Relaxed structures: R-3m PtCoO2(0001) on Pm-3m Rb3AuO(110)

20 cells of PtCoO2(0001) on 3 of Rb3AuO(110), with [01-10] along [1-11]; the film is strained by −3.0% and −5.0% in the plane and +1.8% along its normal. The learned potential PET-MAD placed the film on the substrate, for up to three pairs of terminations. DFT then relaxed up to 6 Å on each side of the interface, with the rest of the substrate held and the rest of the film rigid, and the same atoms of each slab alone.

The interface (18 Au, 40 Co, 98 O, 40 Pt and 54 Rb atoms), relaxed in r2SCAN+rVV10:
250
Lattice="5.4624 7.7249 0 -10.9247 7.7249 0 0 0 48" pbc="T T F"
Rb -2.729 2.153 6.536
Rb -8.191 9.878 6.536
Rb -2.729 9.878 6.536
Rb -5.46 7.263 7.948
Rb 0.003 7.264 7.948
Rb -5.46 14.988 7.948
O -8.199 7.844 7.999
O -2.737 7.844 7.999
O 2.725 7.844 7.999
Au -0.001 3.554 8.297
Au -5.463 11.279 8.297
Au -0.001 11.279 8.297
Rb -2.731 5.566 9.712
Rb 2.731 5.566 9.712
Rb -2.731 13.291 9.712
Rb -8.19 9.386 10.216
Rb -2.727 9.386 10.216
Rb 2.735 9.386 10.216
Au 0 0 11.873
Rb -5.462 3.863 11.873
O -2.731 3.862 11.873
Rb 0 3.862 11.873
O 2.731 3.862 11.873
Au -5.462 7.725 11.873
Au 0 7.725 11.873
Rb -5.462 11.587 11.873
O -2.731 11.587 11.873
Rb -2.731 1.931 13.805
Rb -8.193 5.794 13.805
Rb -2.731 5.794 13.805
Rb 2.731 5.794 13.805
Rb -8.193 9.656 13.805
Rb -2.731 9.656 13.805
Rb 0 0 15.736
Au -5.462 3.863 15.736
Au 0 3.862 15.736
O -8.194 7.725 15.736
Rb -5.462 7.725 15.736
O -2.731 7.725 15.736
Rb 0 7.725 15.736
O 2.731 7.725 15.736
Au -5.462 11.587 15.736
Rb -2.731 1.931 17.667
Rb -8.193 5.794 17.667
Rb -2.731 5.794 17.667
Rb 2.731 5.794 17.667
Rb -8.193 9.656 17.667
Rb -2.731 9.656 17.667
Au 0 0 19.598
Rb -5.462 3.863 19.598
O -2.731 3.862 19.598
Rb 0 3.862 19.598
O 2.731 3.862 19.598
Au -5.462 7.725 19.598
Au 0 7.725 19.598
Rb -5.462 11.587 19.598
O -2.731 11.587 19.598
Rb -2.731 1.931 21.53
Rb -8.193 5.794 21.53
Rb -2.731 5.794 21.53
Rb 2.731 5.794 21.53
Rb -8.193 9.656 21.53
Rb -2.731 9.656 21.53
Rb 0 0 23.461
Au -5.462 3.863 23.461
Au 0 3.862 23.461
O -8.194 7.725 23.461
Rb -5.462 7.725 23.461
O -2.731 7.725 23.461
Rb 0 7.725 23.461
O 2.731 7.725 23.461
Au -5.462 11.587 23.461
Rb -2.849 13.349 25.326
Rb -2.676 5.627 25.403
Rb 2.745 5.615 25.408
Rb 2.859 9.542 25.691
Rb -8.206 9.444 25.793
Rb -2.817 9.448 25.839
Au -5.5 7.302 26.828
Au 0.1 7.673 26.809
Au -5.484 15.228 26.831
O -3.548 11.614 27.097
O 2.597 3.873 27.349
O -2.493 3.901 27.367
Rb -5.815 10.686 28.615
Rb 0.022 2.963 28.746
Rb -8.311 5.884 28.911
Rb 2.684 6.225 28.95
Rb -2.406 6.284 28.922
Rb 0.779 10.699 28.896
O 0.557 1.138 31.202
O -1.628 2.68 31.21
O 0.831 3.844 31.227
O -3.814 4.231 31.213
O 3.292 4.984 31.236
O -1.355 5.373 31.227
O -6.014 5.761 31.205
O 1.1 6.535 31.218
O -3.551 6.922 31.242
O -8.184 7.311 31.239
O 3.56 7.691 31.217
O -1.089 8.075 31.206
O -5.728 8.477 31.208
O 1.377 9.239 31.208
O -3.272 9.625 31.225
O -7.905 10.018 31.217
O -0.814 10.786 31.218
O -5.452 11.178 31.245
O -3.002 12.326 31.244
O -5.176 13.872 31.202
Co -0.994 1.254 32.177
Co 1.463 2.41 32.182
Co -3.182 2.798 32.186
Co -0.725 3.952 32.199
Co -5.373 4.345 32.189
Co 1.734 5.116 32.204
Co -2.911 5.498 32.209
Co -7.551 5.885 32.208
Co 4.2 6.273 32.194
Co -0.453 6.662 32.192
Co -5.111 7.047 32.18
Co -9.746 7.435 32.18
Co 2.007 7.817 32.189
Co -2.636 8.204 32.187
Co -7.274 8.596 32.183
Co -0.179 9.358 32.182
Co -4.82 9.745 32.19
Co -2.366 10.899 32.19
Co -7.009 11.289 32.204
Co -4.553 12.46 32.204
O -0.092 2.525 33.231
O 2.361 3.686 33.241
O -2.281 4.07 33.24
O 0.177 5.235 33.24
O -4.473 5.622 33.235
O 2.641 6.396 33.236
O -2.005 6.778 33.239
O -6.652 7.168 33.239
O 5.094 7.556 33.233
O 0.452 7.938 33.233
O -4.194 8.318 33.233
O -8.835 8.71 33.229
O 2.911 9.097 33.229
O -1.73 9.476 33.233
O -6.375 9.865 33.24
O 0.725 10.639 33.229
O -3.917 11.026 33.239
O -1.461 12.18 33.24
O -6.106 12.573 33.245
O -3.65 13.739 33.239
Pt -0.095 2.531 35.218
Pt 2.362 3.69 35.222
Pt -2.28 4.075 35.222
Pt 0.178 5.236 35.222
Pt -4.467 5.621 35.219
Pt 2.638 6.395 35.22
Pt -2.006 6.779 35.221
Pt -6.65 7.167 35.221
Pt 5.095 7.554 35.218
Pt 0.452 7.939 35.218
Pt -4.192 8.324 35.218
Pt -8.835 8.712 35.217
Pt 2.91 9.098 35.216
Pt -1.733 9.482 35.218
Pt -6.377 9.869 35.222
Pt 0.725 10.642 35.216
Pt -3.917 11.028 35.221
Pt -1.46 12.186 35.222
Pt -6.104 12.574 35.224
Pt -3.647 13.735 35.221
O -0.094 2.532 37.228
O 2.364 3.691 37.228
O -2.279 4.077 37.228
O 0.179 5.236 37.228
O -4.464 5.622 37.228
O 2.637 6.395 37.228
O -2.006 6.781 37.228
O -6.649 7.167 37.228
O 5.095 7.554 37.228
O 0.452 7.94 37.228
O -4.191 8.326 37.228
O -8.834 8.712 37.228
O 2.91 9.099 37.228
O -1.733 9.485 37.228
O -6.376 9.871 37.228
O 0.725 10.644 37.228
O -3.918 11.03 37.228
O -1.46 12.189 37.228
O -6.103 12.575 37.228
O -3.645 13.734 37.228
Co 0.537 1.108 38.255
Co -1.648 2.653 38.255
Co 0.81 3.812 38.255
Co -3.833 4.198 38.255
Co 3.268 4.97 38.255
Co -1.375 5.357 38.255
Co -6.018 5.743 38.255
Co 1.083 6.515 38.255
Co -3.56 6.902 38.255
Co -8.203 7.288 38.255
Co 3.541 7.674 38.255
Co -1.102 8.06 38.255
Co -5.745 8.447 38.255
Co 1.356 9.219 38.255
Co -3.287 9.605 38.255
Co -7.93 9.992 38.255
Co -0.829 10.764 38.255
Co -5.472 11.15 38.255
Co -3.014 12.309 38.255
Co -5.198 13.854 38.255
O -1.018 1.228 39.232
O 1.44 2.386 39.232
O -3.203 2.773 39.232
O -0.745 3.931 39.232
O -5.388 4.318 39.232
O 1.714 5.09 39.232
O -2.929 5.476 39.232
O -7.572 5.863 39.232
O 4.171 6.249 39.232
O -0.472 6.635 39.232
O -5.114 7.021 39.232
O -9.757 7.407 39.232
O 1.987 7.794 39.232
O -2.656 8.18 39.232
O -7.299 8.566 39.232
O -0.198 9.339 39.232
O -4.841 9.725 39.232
O -2.383 10.884 39.232
O -7.026 11.27 39.232
O -4.568 12.429 39.232
Pt -1.046 1.212 41.459
Pt 1.412 2.371 41.459
Pt -3.231 2.757 41.459
Pt -0.773 3.916 41.459
Pt -5.416 4.302 41.459
Pt 1.685 5.075 41.459
Pt -2.958 5.461 41.459
Pt -7.601 5.847 41.459
Pt 4.143 6.234 41.459
Pt -0.499 6.62 41.459
Pt -5.142 7.006 41.459
Pt -9.786 7.392 41.459
Pt 1.959 7.779 41.459
Pt -2.684 8.165 41.459
Pt -7.327 8.551 41.459
Pt -0.226 9.324 41.459
Pt -4.869 9.71 41.459
Pt -2.411 10.869 41.459
Pt -7.054 11.255 41.459
Pt -4.596 12.414 41.459

The strained slab of R-3m PtCoO2(0001) alone (40 Co, 80 O and 40 Pt atoms), relaxed in r2SCAN+rVV10:
160
Lattice="5.4624 7.7249 0 -10.9247 7.7249 0 0 0 24" pbc="T T F"
O 0.544 1.124 6.887
O -1.641 2.669 6.887
O 0.817 3.828 6.887
O -3.826 4.214 6.887
O 3.275 4.987 6.887
O -1.368 5.373 6.887
O -6.011 5.759 6.887
O 1.09 6.532 6.887
O -3.553 6.918 6.887
O -8.196 7.304 6.887
O 3.548 7.691 6.887
O -1.095 8.077 6.887
O -5.738 8.463 6.887
O 1.363 9.236 6.887
O -3.28 9.622 6.887
O -7.923 10.008 6.887
O -0.821 10.78 6.887
O -5.465 11.167 6.887
O -3.006 12.325 6.887
O -5.191 13.87 6.887
Co -1.008 1.246 7.816
Co 1.45 2.405 7.816
Co -3.193 2.791 7.816
Co -0.735 3.95 7.816
Co -5.378 4.336 7.816
Co 1.723 5.109 7.816
Co -2.92 5.495 7.816
Co -7.563 5.881 7.816
Co 4.181 6.267 7.816
Co -0.462 6.654 7.816
Co -5.105 7.04 7.816
Co -9.748 7.426 7.816
Co 1.996 7.812 7.816
Co -2.647 8.198 7.816
Co -7.29 8.585 7.816
Co -0.189 9.357 7.816
Co -4.832 9.743 7.816
Co -2.374 10.902 7.816
Co -7.017 11.289 7.816
Co -4.559 12.447 7.816
O -0.105 2.524 8.876
O 2.353 3.682 8.876
O -2.29 4.069 8.876
O 0.168 5.227 8.876
O -4.475 5.614 8.876
O 2.626 6.386 8.876
O -2.017 6.772 8.876
O -6.66 7.159 8.876
O 5.084 7.545 8.876
O 0.441 7.931 8.876
O -4.202 8.317 8.876
O -8.845 8.704 8.876
O 2.899 9.09 8.876
O -1.744 9.476 8.876
O -6.387 9.862 8.876
O 0.714 10.635 8.876
O -3.929 11.021 8.876
O -1.471 12.18 8.876
O -6.114 12.566 8.876
O -3.656 13.725 8.876
Pt -0.105 2.524 10.859
Pt 2.353 3.683 10.859
Pt -2.29 4.069 10.859
Pt 0.168 5.228 10.859
Pt -4.475 5.614 10.859
Pt 2.626 6.386 10.859
Pt -2.017 6.773 10.859
Pt -6.66 7.159 10.859
Pt 5.084 7.545 10.859
Pt 0.441 7.931 10.859
Pt -4.202 8.318 10.859
Pt -8.845 8.704 10.859
Pt 2.899 9.09 10.859
Pt -1.744 9.476 10.859
Pt -6.387 9.863 10.859
Pt 0.714 10.635 10.859
Pt -3.929 11.021 10.859
Pt -1.471 12.18 10.859
Pt -6.114 12.566 10.859
Pt -3.656 13.725 10.859
O -0.106 2.523 12.864
O 2.352 3.682 12.864
O -2.291 4.068 12.864
O 0.167 5.227 12.864
O -4.476 5.613 12.864
O 2.625 6.386 12.864
O -2.018 6.772 12.864
O -6.661 7.158 12.864
O 5.083 7.544 12.864
O 0.44 7.931 12.864
O -4.203 8.317 12.864
O -8.846 8.703 12.864
O 2.898 9.089 12.864
O -1.745 9.476 12.864
O -6.388 9.862 12.864
O 0.713 10.634 12.864
O -3.93 11.021 12.864
O -1.472 12.179 12.864
O -6.115 12.566 12.864
O -3.656 13.724 12.864
Co 0.525 1.099 13.891
Co -1.66 2.644 13.891
Co 0.798 3.802 13.891
Co -3.845 4.189 13.891
Co 3.256 4.961 13.891
Co -1.387 5.347 13.891
Co -6.03 5.734 13.891
Co 1.071 6.506 13.891
Co -3.572 6.892 13.891
Co -8.215 7.279 13.891
Co 3.529 7.665 13.891
Co -1.113 8.051 13.891
Co -5.756 8.437 13.891
Co 1.344 9.21 13.891
Co -3.298 9.596 13.891
Co -7.941 9.982 13.891
Co -0.84 10.755 13.891
Co -5.483 11.141 13.891
Co -3.025 12.3 13.891
Co -5.21 13.845 13.891
O -1.03 1.218 14.868
O 1.429 2.377 14.868
O -3.214 2.763 14.868
O -0.756 3.922 14.868
O -5.399 4.308 14.868
O 1.702 5.081 14.868
O -2.941 5.467 14.868
O -7.584 5.853 14.868
O 4.16 6.239 14.868
O -0.483 6.626 14.868
O -5.126 7.012 14.868
O -9.769 7.398 14.868
O 1.975 7.785 14.868
O -2.668 8.171 14.868
O -7.311 8.557 14.868
O -0.21 9.329 14.868
O -4.853 9.716 14.868
O -2.395 10.874 14.868
O -7.038 11.261 14.868
O -4.58 12.419 14.868
Pt -1.058 1.203 17.095
Pt 1.401 2.362 17.095
Pt -3.243 2.748 17.095
Pt -0.784 3.907 17.095
Pt -5.427 4.293 17.095
Pt 1.674 5.066 17.095
Pt -2.969 5.452 17.095
Pt -7.612 5.838 17.095
Pt 4.132 6.224 17.095
Pt -0.511 6.611 17.095
Pt -5.154 6.997 17.095
Pt -9.797 7.383 17.095
Pt 1.947 7.769 17.095
Pt -2.696 8.155 17.095
Pt -7.339 8.542 17.095
Pt -0.238 9.314 17.095
Pt -4.881 9.7 17.095
Pt -2.423 10.859 17.095
Pt -7.066 11.245 17.095
Pt -4.608 12.404 17.095

The interface (18 Au, 40 Co, 98 O, 40 Pt and 54 Rb atoms), relaxed in r2SCAN+rVV10:
250
Lattice="5.4624 7.7249 0 -10.9247 7.7249 0 0 0 50.4" pbc="T T F"
Rb -2.729 2.153 7.59
Rb -8.191 9.878 7.59
Rb -2.729 9.878 7.59
Rb -5.46 7.263 9.002
Rb 0.003 7.264 9.002
Rb -5.46 14.988 9.002
O -8.199 7.844 9.053
O -2.737 7.844 9.053
O 2.725 7.844 9.053
Au -0.001 3.554 9.351
Au -5.463 11.279 9.351
Au -0.001 11.279 9.351
Rb -2.731 5.566 10.767
Rb 2.731 5.566 10.767
Rb -2.731 13.291 10.767
Rb -8.19 9.386 11.27
Rb -2.727 9.386 11.27
Rb 2.735 9.386 11.27
Au 0 0 12.928
Rb -5.462 3.863 12.928
O -2.731 3.862 12.928
Rb 0 3.862 12.928
O 2.731 3.862 12.928
Au -5.462 7.725 12.928
Au 0 7.725 12.928
Rb -5.462 11.587 12.928
O -2.731 11.587 12.928
Rb -2.731 1.931 14.859
Rb -8.193 5.794 14.859
Rb -2.731 5.794 14.859
Rb 2.731 5.794 14.859
Rb -8.193 9.656 14.859
Rb -2.731 9.656 14.859
Rb 0 0 16.79
Au -5.462 3.863 16.79
Au 0 3.862 16.79
O -8.194 7.725 16.79
Rb -5.462 7.725 16.79
O -2.731 7.725 16.79
Rb 0 7.725 16.79
O 2.731 7.725 16.79
Au -5.462 11.587 16.79
Rb -2.731 1.931 18.721
Rb -8.193 5.794 18.721
Rb -2.731 5.794 18.721
Rb 2.731 5.794 18.721
Rb -8.193 9.656 18.721
Rb -2.731 9.656 18.721
Au 0 0 20.653
Rb -5.462 3.863 20.653
O -2.731 3.862 20.653
Rb 0 3.862 20.653
O 2.731 3.862 20.653
Au -5.462 7.725 20.653
Au 0 7.725 20.653
Rb -5.462 11.587 20.653
O -2.731 11.587 20.653
Rb -2.731 1.931 22.584
Rb -8.193 5.794 22.584
Rb -2.731 5.794 22.584
Rb 2.731 5.794 22.584
Rb -8.193 9.656 22.584
Rb -2.731 9.656 22.584
Rb 0 0 24.515
Au -5.462 3.863 24.515
Au 0 3.862 24.515
O -8.194 7.725 24.515
Rb -5.462 7.725 24.515
O -2.731 7.725 24.515
Rb 0 7.725 24.515
O 2.731 7.725 24.515
Au -5.462 11.587 24.515
Rb -2.728 13.295 26.243
Rb -2.723 5.578 26.296
Rb 2.711 5.567 26.25
Rb -8.217 9.441 26.812
Rb -2.749 9.417 26.812
Rb 2.694 9.471 26.851
Au -5.511 7.461 27.922
Au -0.023 7.5 27.924
Au -5.476 15.251 27.886
O -2.757 11.661 28.241
O 2.689 3.947 28.284
O -2.754 4.003 28.354
Rb -5.494 11.087 29.207
Rb -0.027 3.464 29.26
Rb -0.056 11.125 29.258
Rb 2.742 6.248 29.649
Rb -8.307 6.137 29.714
Rb -2.762 6.312 29.765
Pt 0.428 8.711 32.064
Pt 0.173 5.881 32.151
Pt -6.096 13.268 32.249
Pt -3.886 11.706 32.295
Pt -4.715 3.609 32.742
Pt -6.914 5.166 32.651
Pt -0.444 0.419 32.814
Pt -2.613 2.033 32.782
Pt -0.114 3.276 32.787
Pt 2.357 4.451 32.767
Pt -2.242 4.83 32.789
Pt -4.492 6.347 32.802
Pt -9.211 6.611 32.828
Pt 2.418 7.135 32.789
Pt -1.795 7.519 32.817
Pt -6.668 7.884 32.811
Pt -4.159 9.07 32.786
Pt -8.866 9.406 32.829
Pt -1.706 10.197 32.753
Pt -6.356 10.702 32.8
O -0.397 0.531 34.891
O -2.572 2.08 34.883
O -0.116 3.237 34.896
O -4.756 3.624 34.894
O 2.348 4.399 34.904
O -2.307 4.787 34.905
O -6.948 5.168 34.918
O 0.162 5.945 34.931
O -4.473 6.328 34.9
O -9.117 6.708 34.911
O 2.624 7.088 34.903
O -2.026 7.487 34.9
O -6.671 7.866 34.889
O 0.426 8.641 34.922
O -4.207 9.035 34.892
O -8.858 9.42 34.885
O -1.757 10.206 34.897
O -6.391 10.576 34.895
O -3.936 11.739 34.938
O -6.115 13.278 34.932
Co -1.023 1.959 35.898
Co 1.439 3.121 35.898
Co -3.204 3.503 35.898
Co -0.737 4.678 35.904
Co -5.391 5.045 35.903
Co 1.703 5.821 35.906
Co -2.929 6.21 35.905
Co -7.57 6.584 35.908
Co 4.176 6.963 35.906
Co -0.46 7.367 35.909
Co -5.113 7.756 35.899
Co -9.761 8.139 35.899
Co 1.97 8.523 35.896
Co -2.655 8.917 35.9
Co -7.297 9.299 35.896
Co -0.193 10.059 35.895
Co -4.834 10.469 35.903
Co -2.392 11.624 35.91
Co -7.016 12.014 35.906
Co -4.572 13.149 35.916
O 0.531 1.84 36.923
O -1.652 3.38 36.925
O 0.809 4.54 36.931
O -3.83 4.927 36.928
O 3.274 5.7 36.933
O -1.381 6.084 36.934
O -6.014 6.476 36.929
O 1.084 7.248 36.934
O -3.562 7.638 36.927
O -8.208 8.024 36.925
O 3.539 8.409 36.923
O -1.108 8.802 36.93
O -5.753 9.173 36.924
O 1.354 9.947 36.926
O -3.291 10.333 36.932
O -7.934 10.717 36.924
O -0.821 11.499 36.929
O -5.471 11.879 36.938
O -3.006 13.044 36.941
O -5.198 14.598 36.933
Pt 0.535 1.842 38.936
Pt -1.649 3.387 38.936
Pt 0.809 4.546 38.936
Pt -3.834 4.932 38.936
Pt 3.267 5.705 38.936
Pt -1.376 6.091 38.936
Pt -6.019 6.477 38.936
Pt 1.082 7.25 38.936
Pt -3.561 7.636 38.936
Pt -8.204 8.022 38.936
Pt 3.54 8.409 38.936
Pt -1.103 8.795 38.936
Pt -5.746 9.181 38.936
Pt 1.355 9.954 38.936
Pt -3.288 10.34 38.936
Pt -7.931 10.726 38.936
Pt -0.83 11.498 38.936
Pt -5.473 11.885 38.936
Pt -3.015 13.043 38.936
Pt -5.2 14.588 38.936
O 0.537 1.847 40.907
O -1.648 3.392 40.907
O 0.81 4.551 40.907
O -3.833 4.937 40.907
O 3.268 5.709 40.907
O -1.375 6.096 40.907
O -6.018 6.482 40.907
O 1.083 7.254 40.907
O -3.56 7.641 40.907
O -8.203 8.027 40.907
O 3.541 8.413 40.907
O -1.102 8.799 40.907
O -5.745 9.186 40.907
O 1.356 9.958 40.907
O -3.287 10.344 40.907
O -7.93 10.731 40.907
O -0.829 11.503 40.907
O -5.472 11.889 40.907
O -3.014 13.048 40.907
O -5.199 14.593 40.907
Co -0.365 0.57 41.965
Co -2.55 2.115 41.965
Co -0.092 3.274 41.965
Co -4.735 3.66 41.965
Co 2.366 4.433 41.965
Co -2.277 4.819 41.965
Co -6.92 5.205 41.965
Co 0.181 5.978 41.965
Co -4.462 6.364 41.965
Co -9.105 6.75 41.965
Co 2.639 7.136 41.965
Co -2.004 7.523 41.965
Co -6.647 7.909 41.965
Co 0.454 8.681 41.965
Co -4.189 9.068 41.965
Co -8.832 9.454 41.965
Co -1.731 10.226 41.965
Co -6.374 10.613 41.965
Co -3.916 11.771 41.965
Co -6.101 13.316 41.965
O -0.999 1.994 42.89
O 1.459 3.153 42.89
O -3.184 3.539 42.89
O -0.726 4.698 42.89
O -5.369 5.084 42.89
O 1.732 5.856 42.89
O -2.911 6.243 42.89
O -7.554 6.629 42.89
O 4.19 7.015 42.89
O -0.453 7.401 42.89
O -5.096 7.788 42.89
O -9.739 8.174 42.89
O 2.005 8.56 42.89
O -2.638 8.946 42.89
O -7.281 9.333 42.89
O -0.18 10.105 42.89
O -4.823 10.491 42.89
O -2.365 11.65 42.89
O -7.008 12.036 42.89
O -4.55 13.195 42.89

The strained slab of R-3m PtCoO2(0001) alone (40 Co, 80 O and 40 Pt atoms), relaxed in r2SCAN+rVV10:
160
Lattice="5.4624 7.7249 0 -10.9247 7.7249 0 0 0 24" pbc="T T F"
Pt -0.4 0.577 6.998
Pt -2.585 2.122 6.998
Pt -0.127 3.281 6.999
Pt -4.769 3.667 6.998
Pt 2.331 4.44 6.998
Pt -2.312 4.826 6.998
Pt -6.955 5.212 6.998
Pt 0.147 5.985 6.998
Pt -4.497 6.371 6.998
Pt -9.139 6.757 6.998
Pt 2.605 7.144 6.998
Pt -2.038 7.53 6.999
Pt -6.681 7.916 6.998
Pt 0.42 8.688 6.998
Pt -4.223 9.075 6.998
Pt -8.866 9.461 6.998
Pt -1.765 10.233 6.998
Pt -6.408 10.62 6.999
Pt -3.95 11.778 6.998
Pt -6.135 13.324 6.998
O -0.401 0.571 9.091
O -2.586 2.116 9.091
O -0.128 3.276 9.091
O -4.771 3.661 9.091
O 2.33 4.434 9.091
O -2.312 4.821 9.091
O -6.956 5.206 9.091
O 0.145 5.979 9.091
O -4.497 6.366 9.091
O -9.141 6.751 9.091
O 2.604 7.138 9.091
O -2.04 7.524 9.091
O -6.682 7.911 9.091
O 0.419 8.683 9.091
O -4.225 9.069 9.091
O -8.867 9.456 9.091
O -1.766 10.228 9.091
O -6.41 10.614 9.091
O -3.951 11.773 9.091
O -6.136 13.318 9.091
Co -1.032 1.997 10.102
Co 1.426 3.156 10.103
Co -3.216 3.542 10.102
Co -0.759 4.701 10.103
Co -5.401 5.087 10.102
Co 1.7 5.86 10.102
Co -2.943 6.246 10.102
Co -7.586 6.632 10.102
Co 4.158 7.018 10.103
Co -0.485 7.405 10.102
Co -5.128 7.791 10.103
Co -9.771 8.177 10.102
Co 1.973 8.563 10.103
Co -2.67 8.95 10.102
Co -7.313 9.336 10.102
Co -0.212 10.108 10.102
Co -4.855 10.495 10.102
Co -2.397 11.653 10.103
Co -7.04 12.04 10.102
Co -4.582 13.198 10.102
O 0.522 1.877 11.127
O -1.663 3.421 11.127
O 0.795 4.581 11.127
O -3.848 4.967 11.127
O 3.253 5.739 11.127
O -1.39 6.126 11.127
O -6.033 6.511 11.127
O 1.068 7.284 11.127
O -3.575 7.671 11.127
O -8.218 8.056 11.127
O 3.527 8.443 11.127
O -1.117 8.829 11.127
O -5.759 9.216 11.127
O 1.342 9.988 11.127
O -3.302 10.374 11.127
O -7.944 10.761 11.127
O -0.843 11.533 11.127
O -5.487 11.919 11.127
O -3.028 13.078 11.127
O -5.213 14.623 11.127
Pt 0.522 1.879 13.137
Pt -1.663 3.424 13.137
Pt 0.795 4.582 13.137
Pt -3.848 4.969 13.137
Pt 3.253 5.741 13.137
Pt -1.389 6.128 13.137
Pt -6.032 6.514 13.137
Pt 1.069 7.286 13.137
Pt -3.575 7.673 13.137
Pt -8.217 8.059 13.137
Pt 3.527 8.445 13.137
Pt -1.116 8.831 13.137
Pt -5.759 9.217 13.137
Pt 1.342 9.99 13.137
Pt -3.301 10.376 13.137
Pt -7.944 10.762 13.137
Pt -0.843 11.535 13.137
Pt -5.486 11.921 13.137
Pt -3.028 13.08 13.137
Pt -5.213 14.625 13.137
O 0.524 1.883 15.108
O -1.661 3.429 15.108
O 0.797 4.587 15.108
O -3.846 4.973 15.108
O 3.255 5.746 15.108
O -1.388 6.132 15.108
O -6.031 6.518 15.108
O 1.07 7.291 15.108
O -3.573 7.677 15.108
O -8.216 8.063 15.108
O 3.528 8.45 15.108
O -1.115 8.836 15.108
O -5.758 9.222 15.108
O 1.343 9.995 15.108
O -3.3 10.381 15.108
O -7.943 10.767 15.108
O -0.842 11.54 15.108
O -5.485 11.926 15.108
O -3.027 13.085 15.108
O -5.212 14.63 15.108
Co -0.379 0.607 16.166
Co -2.563 2.152 16.166
Co -0.105 3.31 16.166
Co -4.748 3.697 16.166
Co 2.353 4.469 16.166
Co -2.29 4.855 16.166
Co -6.933 5.242 16.166
Co 0.168 6.014 16.166
Co -4.475 6.4 16.166
Co -9.118 6.787 16.166
Co 2.626 7.173 16.166
Co -2.017 7.559 16.166
Co -6.66 7.945 16.166
Co 0.441 8.718 16.166
Co -4.202 9.104 16.166
Co -8.845 9.49 16.166
Co -1.744 10.263 16.166
Co -6.387 10.649 16.166
Co -3.929 11.808 16.166
Co -6.114 13.353 16.166
O -1.012 2.03 17.091
O 1.446 3.189 17.091
O -3.197 3.575 17.091
O -0.739 4.734 17.091
O -5.382 5.12 17.091
O 1.719 5.893 17.091
O -2.924 6.279 17.091
O -7.567 6.665 17.091
O 4.177 7.052 17.091
O -0.466 7.438 17.091
O -5.109 7.824 17.091
O -9.752 8.21 17.091
O 1.992 8.597 17.091
O -2.651 8.983 17.091
O -7.294 9.369 17.091
O -0.193 10.142 17.091
O -4.836 10.528 17.091
O -2.378 11.687 17.091
O -7.021 12.073 17.091
O -4.563 13.232 17.091
